Relaxed crystal structures

PbBi6O12 (R-3), relaxed in r2SCAN:
{"group": "R-3", "cell": {"a": 10.296, "c": 9.598}, "sites": [["Pb", "3a", 0, 0, 0], ["Bi", "18f", 0.0456, 0.247, 0.6604], ["O", "18f", 0.0374, 0.2064, 0.3837], ["O", "18f", 0.041, 0.1984, 0.8837]]}

Bi6SnO12 (R-3), relaxed in r2SCAN:
{"group": "R-3", "cell": {"a": 10.21, "c": 9.534}, "sites": [["Bi", "18f", 0.0478, 0.2482, 0.6634], ["Sn", "3a", 0, 0, 0], ["O", "18f", 0.0387, 0.2078, 0.385], ["O", "18f", 0.0458, 0.1911, 0.8851]]}

La6ZrO12 (R-3), relaxed in r2SCAN:
{"group": "R-3", "cell": {"a": 10.429, "c": 9.902}, "sites": [["La", "18f", 0.0572, 0.2635, 0.6571], ["Zr", "3a", 0, 0, 0], ["O", "18f", 0.0432, 0.2278, 0.4023], ["O", "18f", 0.0408, 0.1953, 0.8943]]}
